Relaxed surfaces of Hf3FeSi3 (C2/m)

Miller indices refer to the conventional cell with roughly a = 9.8 Å, b = 3.8 Å, c = 12.8 Å, beta = 110.5°. A slab's termination, or an adsorbate's site, needn't be the most stable one. Unless it was free, the lattice is the bulk crystal's, which may come from another functional.

A (001) slab (4 Fe, 12 Hf and 12 Si atoms), relaxed in RPBE:
28
Lattice="5.3065 0 0 -2.4785 7.2117 0 0 0 25.2307" pbc="T T F"
Si 5.109 0.078 7.379
Si 1.217 3.684 7.379
Hf 2.399 1.14 7.73
Hf -1.493 4.746 7.73
Hf -0.225 2.169 9.284
Hf 1.188 5.774 9.284
Si 2.399 3.22 9.484
Si -1.494 6.826 9.484
Hf 2.492 1.103 11.136
Hf -1.401 4.709 11.136
Fe 5.232 0.029 11.595
Fe 1.339 3.635 11.595
Si -0.35 2.217 12.024
Si 1.064 5.823 12.024
Si 2.873 3.034 13.207
Si -1.019 6.64 13.207
Fe 1.184 1.616 13.635
Fe 2.598 5.222 13.635
Hf 3.925 0.542 14.095
Hf 0.032 4.148 14.095
Si 0.125 2.031 15.747
Si 1.539 5.637 15.747
Hf 2.749 3.082 15.946
Hf -1.143 6.688 15.946
Hf 4.017 0.505 17.501
Hf 0.125 4.111 17.501
Si 1.307 1.567 17.852
Si 2.721 5.173 17.852

A (001) slab with CO added as an adsorbate (1 C, 8 Fe, 24 Hf, 1 O and 24 Si atoms), relaxed in RPBE with the first 28 atoms held:
58
Lattice="2.8279 7.2117 0 -7.785 7.2117 0 0 0 25.2307" pbc="T T F"
Si 1.217 3.684 6.129
Si -2.676 7.289 6.129
Si 2.63 7.289 6.129
Si -1.262 10.895 6.129
Hf -1.493 4.746 6.48
Hf -5.386 8.351 6.48
Hf -0.079 8.351 6.48
Hf -3.972 11.957 6.48
Hf -0.225 2.169 8.034
Hf -4.118 5.774 8.034
Hf 1.188 5.774 8.034
Hf -2.704 9.38 8.034
Si -2.908 3.22 8.234
Si -6.8 6.826 8.234
Si -1.494 6.826 8.234
Si -5.386 10.432 8.234
Hf -1.401 4.709 9.886
Hf -5.293 8.315 9.886
Hf 0.013 8.315 9.886
Hf -3.88 11.921 9.886
Fe 1.339 3.635 10.345
Fe -2.553 7.241 10.345
Fe 2.753 7.241 10.345
Fe -1.139 10.847 10.345
Si -0.35 2.217 10.774
Si -4.242 5.823 10.774
Si 1.064 5.823 10.774
Si -2.828 9.429 10.774
Si -6.323 6.639 11.948
Si -2.434 3.035 11.96
Si -1.017 6.639 11.95
Si -4.916 10.243 11.96
Fe -2.699 5.22 12.39
Fe -6.611 8.827 12.394
Fe -1.286 8.824 12.388
Fe -5.188 12.433 12.378
Hf 0.033 4.15 12.832
Hf -3.865 7.76 12.831
Hf 1.441 7.759 12.842
Hf -2.456 11.355 12.828
Si 0.088 2.06 14.531
Si -3.794 5.645 14.473
Si 1.584 5.622 14.474
Si -2.364 9.24 14.485
Hf -2.586 3.084 14.705
Hf -6.437 6.741 14.675
Hf -1.16 6.685 14.691
Hf -5.046 10.276 14.702
Hf -3.777 7.719 16.245
Hf -2.344 11.31 16.252
Hf 0.157 4.196 16.371
Hf 1.506 7.622 16.367
Si -4.891 12.37 16.521
Si -2.656 5.196 16.568
Si -6.508 8.804 16.617
Si -1.197 8.756 16.593
C 0.628 6.183 17.706
O 0.1 5.269 18.358
